Relaxed structures from a DFT study of SiMe3F adsorbed on bare Ir(111)

They can include metastable forms and reference structures, such as a clean host or a free molecule. Learned potentials proposed many of the starting structures, and made any amorphous part.

A slab (C3FH9Ir64Si), relaxed in r2SCAN+rVV10 with the first 32 atoms held:
78
Lattice="10.8437 0 0 -5.4218 9.3909 0 0 0 28" pbc="T T F"
Ir 0 1.565 5
Ir 2.711 1.565 5
Ir 5.422 1.565 5
Ir 8.133 1.565 5
Ir -1.355 3.913 5
Ir 1.355 3.913 5
Ir 4.066 3.913 5
Ir 6.777 3.913 5
Ir -2.711 6.261 5
Ir 0 6.261 5
Ir 2.711 6.261 5
Ir 5.422 6.261 5
Ir -4.066 8.608 5
Ir -1.355 8.608 5
Ir 1.355 8.608 5
Ir 4.066 8.608 5
Ir 1.355 0.783 7.213
Ir 4.066 0.783 7.213
Ir 6.777 0.783 7.213
Ir 9.488 0.783 7.213
Ir 0 3.13 7.213
Ir 2.711 3.13 7.213
Ir 5.422 3.13 7.213
Ir 8.133 3.13 7.213
Ir -1.355 5.478 7.213
Ir 1.355 5.478 7.213
Ir 4.066 5.478 7.213
Ir 6.777 5.478 7.213
Ir -2.711 7.826 7.213
Ir 0 7.826 7.213
Ir 2.711 7.826 7.213
Ir 5.422 7.826 7.213
Ir -1.35 2.342 9.39
Ir 1.361 2.343 9.39
Ir 4.072 2.345 9.393
Ir 6.783 2.345 9.392
Ir -2.705 4.692 9.392
Ir 0.005 4.694 9.399
Ir 2.716 4.693 9.393
Ir 5.427 4.692 9.393
Ir -4.061 7.04 9.39
Ir -1.348 7.039 9.399
Ir 1.359 7.04 9.399
Ir 4.073 7.041 9.39
Ir -5.416 9.388 9.391
Ir -2.706 9.388 9.39
Ir 0.006 9.388 9.392
Ir 2.718 9.389 9.39
Ir 0.005 1.562 11.564
Ir 2.716 1.563 11.564
Ir 5.427 1.564 11.565
Ir 8.138 1.562 11.565
Ir -1.354 3.904 11.561
Ir 1.365 3.905 11.562
Ir 4.071 3.91 11.566
Ir 6.782 3.909 11.565
Ir -2.713 6.255 11.564
Ir 0.007 6.257 11.577
Ir 2.723 6.257 11.562
Ir 5.426 6.258 11.564
Ir -4.062 8.606 11.564
Ir -1.352 8.613 11.564
Ir 1.364 8.611 11.561
Ir 4.071 8.605 11.564
F 0.098 6.2 14.159
H -3.028 6.325 14.265
H -1.496 8.896 14.27
H -2.432 4.881 15.088
H 0.064 9.05 15.081
C -2.515 5.968 15.167
C -0.933 8.612 15.167
Si -0.855 6.77 15.358
H -3.163 6.198 16.018
H -1.435 9.073 16.022
C -0.003 6.26 16.924
H 0.093 5.173 16.982
H 0.999 6.689 16.982
H -0.562 6.594 17.801

A slab (C3FH9Ir64Si), relaxed in r2SCAN+rVV10 with the first 32 atoms held:
78
Lattice="10.8437 0 0 -5.4218 9.3909 0 0 0 28" pbc="T T F"
Ir 0 1.565 5
Ir 2.711 1.565 5
Ir 5.422 1.565 5
Ir 8.133 1.565 5
Ir -1.355 3.913 5
Ir 1.355 3.913 5
Ir 4.066 3.913 5
Ir 6.777 3.913 5
Ir -2.711 6.261 5
Ir 0 6.261 5
Ir 2.711 6.261 5
Ir 5.422 6.261 5
Ir -4.066 8.608 5
Ir -1.355 8.608 5
Ir 1.355 8.608 5
Ir 4.066 8.608 5
Ir 1.355 0.783 7.213
Ir 4.066 0.783 7.213
Ir 6.777 0.783 7.213
Ir 9.488 0.783 7.213
Ir 0 3.13 7.213
Ir 2.711 3.13 7.213
Ir 5.422 3.13 7.213
Ir 8.133 3.13 7.213
Ir -1.355 5.478 7.213
Ir 1.355 5.478 7.213
Ir 4.066 5.478 7.213
Ir 6.777 5.478 7.213
Ir -2.711 7.826 7.213
Ir 0 7.826 7.213
Ir 2.711 7.826 7.213
Ir 5.422 7.826 7.213
Ir -1.35 2.344 9.392
Ir 1.361 2.344 9.392
Ir 4.072 2.345 9.392
Ir 6.783 2.345 9.393
Ir -2.705 4.692 9.392
Ir 0.006 4.692 9.395
Ir 2.716 4.693 9.395
Ir 5.427 4.692 9.392
Ir -4.061 7.04 9.391
Ir -1.35 7.04 9.392
Ir 1.361 7.039 9.395
Ir 4.073 7.04 9.392
Ir -5.416 9.387 9.391
Ir -2.706 9.388 9.391
Ir 0.005 9.388 9.392
Ir 2.717 9.388 9.392
Ir 0.003 1.56 11.563
Ir 2.718 1.56 11.563
Ir 5.427 1.562 11.565
Ir 8.138 1.562 11.565
Ir -1.354 3.908 11.564
Ir 1.361 3.906 11.568
Ir 4.075 3.908 11.564
Ir 6.782 3.91 11.565
Ir -2.708 6.257 11.563
Ir 0.002 6.259 11.568
Ir 2.719 6.259 11.568
Ir 5.43 6.257 11.563
Ir -4.061 8.605 11.564
Ir -1.351 8.608 11.563
Ir 1.361 8.609 11.564
Ir 4.072 8.608 11.563
H 1.373 3.663 14.059
H -0.195 6.361 14.064
H 2.925 6.374 14.06
C 1.38 3.695 15.161
C -0.167 6.34 15.166
C 2.897 6.357 15.162
H 0.499 3.146 15.501
H 2.272 3.158 15.49
H -1.077 5.836 15.498
H 3.814 5.866 15.496
H -0.2 7.378 15.505
H 2.918 7.397 15.497
Si 1.371 5.463 15.729
F 1.373 5.462 17.336

A slab (C3FH9Ir64Si), relaxed in rev-vdW-DF2 with the first 32 atoms held:
78
Lattice="10.9141 0 0 -5.4571 9.4519 0 0 0 28.182" pbc="T T F"
Ir 0 1.575 5.033
Ir 2.729 1.575 5.033
Ir 5.457 1.575 5.033
Ir 8.186 1.575 5.033
Ir -1.364 3.938 5.033
Ir 1.364 3.938 5.033
Ir 4.092 3.938 5.033
Ir 6.821 3.938 5.033
Ir -2.729 6.302 5.033
Ir 0 6.302 5.033
Ir 2.729 6.302 5.033
Ir 5.457 6.302 5.033
Ir -4.092 8.664 5.033
Ir -1.364 8.664 5.033
Ir 1.364 8.664 5.033
Ir 4.092 8.664 5.033
Ir 1.364 0.788 7.26
Ir 4.092 0.788 7.26
Ir 6.821 0.788 7.26
Ir 9.55 0.788 7.26
Ir 0 3.15 7.26
Ir 2.729 3.15 7.26
Ir 5.457 3.15 7.26
Ir 8.186 3.15 7.26
Ir -1.364 5.514 7.26
Ir 1.364 5.514 7.26
Ir 4.092 5.514 7.26
Ir 6.821 5.514 7.26
Ir -2.729 7.877 7.26
Ir 0 7.877 7.26
Ir 2.729 7.877 7.26
Ir 5.457 7.877 7.26
Ir -1.36 2.359 9.452
Ir 1.369 2.359 9.452
Ir 4.098 2.36 9.454
Ir 6.826 2.36 9.453
Ir -2.724 4.723 9.453
Ir 0.004 4.724 9.457
Ir 2.733 4.724 9.454
Ir 5.462 4.723 9.454
Ir -4.089 7.087 9.452
Ir -1.358 7.085 9.457
Ir 1.368 7.086 9.457
Ir 4.098 7.087 9.452
Ir -5.452 9.449 9.453
Ir -2.724 9.45 9.452
Ir 0.005 9.45 9.453
Ir 2.734 9.45 9.452
Ir 0.004 1.574 11.64
Ir 2.732 1.574 11.64
Ir 5.461 1.574 11.64
Ir 8.189 1.573 11.641
Ir -1.363 3.933 11.637
Ir 1.371 3.933 11.638
Ir 4.096 3.936 11.641
Ir 6.824 3.936 11.64
Ir -2.729 6.298 11.64
Ir 0.005 6.299 11.647
Ir 2.736 6.299 11.638
Ir 5.46 6.299 11.639
Ir -4.09 8.663 11.64
Ir -1.361 8.667 11.639
Ir 1.37 8.665 11.637
Ir 4.096 8.662 11.64
F 0.137 6.196 14.41
H -2.964 6.375 14.416
H -1.329 8.944 14.438
H -2.473 4.955 15.369
C -2.515 6.055 15.373
C -0.842 8.659 15.388
H 0.177 9.074 15.377
Si -0.824 6.806 15.598
H -3.198 6.37 16.178
H -1.401 9.143 16.204
C -0.023 6.281 17.199
H 0.036 5.185 17.269
H 0.998 6.683 17.28
H -0.599 6.644 18.064

A slab (C3FH9Ir64Si), relaxed in vdW-DF2 with the first 32 atoms held:
78
Lattice="11.2731 0 0 -5.6365 9.7628 0 0 0 29.1088" pbc="T T F"
Ir 0 1.627 5.198
Ir 2.818 1.627 5.198
Ir 5.637 1.627 5.198
Ir 8.455 1.627 5.198
Ir -1.409 4.068 5.198
Ir 1.409 4.068 5.198
Ir 4.227 4.068 5.198
Ir 7.045 4.068 5.198
Ir -2.818 6.509 5.198
Ir 0 6.509 5.198
Ir 2.818 6.509 5.198
Ir 5.637 6.509 5.198
Ir -4.227 8.949 5.198
Ir -1.409 8.949 5.198
Ir 1.409 8.949 5.198
Ir 4.227 8.949 5.198
Ir 1.409 0.814 7.499
Ir 4.227 0.814 7.499
Ir 7.045 0.814 7.499
Ir 9.864 0.814 7.499
Ir 0 3.254 7.499
Ir 2.818 3.254 7.499
Ir 5.637 3.254 7.499
Ir 8.455 3.254 7.499
Ir -1.409 5.695 7.499
Ir 1.409 5.695 7.499
Ir 4.227 5.695 7.499
Ir 7.045 5.695 7.499
Ir -2.818 8.136 7.499
Ir 0 8.136 7.499
Ir 2.818 8.136 7.499
Ir 5.637 8.136 7.499
Ir 0.002 -0.001 9.759
Ir 2.819 0 9.758
Ir 5.639 -0.001 9.759
Ir 8.458 0 9.758
Ir -1.408 2.439 9.759
Ir 1.411 2.439 9.759
Ir 4.229 2.44 9.76
Ir 7.047 2.44 9.76
Ir -2.817 4.88 9.759
Ir 0.001 4.881 9.763
Ir 2.82 4.881 9.76
Ir 5.638 4.88 9.76
Ir -4.226 7.322 9.758
Ir -1.406 7.32 9.763
Ir 1.41 7.322 9.762
Ir 4.23 7.322 9.759
Ir 0.002 1.626 12.023
Ir 2.82 1.626 12.022
Ir 5.639 1.627 12.023
Ir 8.457 1.626 12.023
Ir -1.409 4.064 12.021
Ir 1.414 4.064 12.021
Ir 4.23 4.067 12.023
Ir 7.048 4.066 12.023
Ir -2.821 6.506 12.021
Ir 0.004 6.507 12.025
Ir 2.825 6.507 12.02
Ir 5.639 6.508 12.022
Ir -4.225 8.948 12.022
Ir 4.229 8.948 12.023
Ir -1.408 8.953 12.02
Ir 1.413 8.952 12.019
F 0.195 6.499 14.982
H -1.501 9.128 15.009
H -2.92 6.389 15.073
C -0.985 8.903 15.948
H -0.012 9.404 15.921
H -2.281 5.054 16.039
C -2.427 6.138 16.018
Si -0.793 7.05 16.191
H -3.111 6.402 16.83
H -1.569 9.346 16.761
C 0.086 6.639 17.8
H 1.063 7.128 17.849
H 0.244 5.562 17.899
H -0.499 6.972 18.662
